Relaxed surfaces of PdFe4Rh3 (P4/mmm)

Miller indices refer to the conventional cell with roughly a = 3.0 Å, c = 12.3 Å. A slab's termination, or an adsorbate's site, needn't be the most stable one. Unless it was free, the lattice is the bulk crystal's, which may come from another functional.

A (001) slab (4 Fe, 1 Pd and 3 Rh atoms, net moment 16.9 μB), relaxed in r2SCAN with the first 4 atoms held:
8
Lattice="3.0088 0 0 0 3.0088 0 0 0 24.7571" pbc="T T F"
Fe 1.504 1.504 10.127
Rh 0 0 11.61
Fe 1.504 1.504 13.092
Rh 0 0 14.591
Fe 1.504 1.504 7.3
Rh 0 0 8.612
Fe 1.504 1.504 16.142
Pd 0 0 17.585

A (104) slab (20 Fe, 5 Pd and 15 Rh atoms, net moment 83.8 μB), relaxed in r2SCAN:
40
Lattice="3.0088 0 0 0 16.9634 0 0 0 22.8827" pbc="T T F"
Fe 1.504 6.261 6.982
Pd 0 8.478 7.148
Fe 1.504 10.685 7.123
Fe 1.504 2.078 7.235
Fe 1.504 14.86 7.197
Rh 0 4.192 7.34
Rh 0 12.752 7.347
Rh 0 16.949 7.425
Pd 0 6.405 9.159
Fe 1.504 8.515 9.204
Fe 1.504 4.208 9.299
Rh 0 10.574 9.27
Fe 1.504 12.71 9.322
Rh 0 2.092 9.429
Rh 0 14.816 9.391
Fe 1.504 16.933 9.399
Fe 1.504 6.301 11.34
Rh 0 8.393 11.334
Pd 0 4.155 11.441
Fe 1.504 10.521 11.394
Rh 0 12.637 11.441
Fe 1.504 2.01 11.543
Fe 1.504 14.753 11.488
Rh 0 16.881 11.548
Rh 0 6.219 13.454
Fe 1.504 8.341 13.484
Rh 0 10.458 13.491
Fe 1.504 4.103 13.584
Fe 1.504 12.564 13.561
Rh 0 14.7 13.613
Pd 0 1.905 13.724
Fe 1.504 16.759 13.678
Rh 0 4.118 15.543
Rh 0 8.325 15.458
Rh 0 12.522 15.536
Fe 1.504 6.233 15.647
Fe 1.504 10.415 15.686
Pd 0 16.796 15.735
Fe 1.504 14.589 15.76
Fe 1.504 2.05 15.901

A (103) slab (20 Fe, 5 Pd and 15 Rh atoms, net moment 84.2 μB), relaxed in r2SCAN with the first 14 atoms held:
40
Lattice="3.0088 0 0 0 14.9796 0 0 0 26.0388" pbc="T T F"
Fe 1.504 7.407 11.046
Rh 0 5.336 11.368
Fe 1.504 3.234 11.665
Rh 0 1.144 11.972
Fe 1.504 14.034 12.28
Rh 0 11.931 12.577
Fe 1.504 9.861 12.899
Pd 0 7.727 13.173
Fe 1.504 5.594 13.447
Rh 0 3.523 13.769
Fe 1.504 1.421 14.066
Rh 0 14.311 14.374
Fe 1.504 12.221 14.681
Rh 0 10.118 14.978
Rh 0 4.643 7.336
Fe 1.504 2.647 7.438
Rh 0 0.595 7.918
Fe 1.504 13.52 8.028
Pd 0 11.377 8.432
Fe 1.504 9.206 8.53
Rh 0 7.222 9.063
Fe 1.504 5.112 9.211
Rh 0 2.983 9.598
Fe 1.504 0.885 9.87
Rh 0 13.741 10.178
Fe 1.504 11.693 10.462
Pd 0 9.573 10.737
Fe 1.504 8.041 15.321
Pd 0 5.865 15.606
Fe 1.504 3.746 15.892
Rh 0 1.698 16.172
Fe 1.504 14.552 16.477
Rh 0 12.418 16.74
Rh 0 8.25 17.266
Fe 1.504 10.378 17.254
Fe 1.504 6.247 17.8
Pd 0 4.062 17.924
Fe 1.504 1.896 18.318
Rh 0 14.821 18.422
Fe 1.504 12.68 18.729
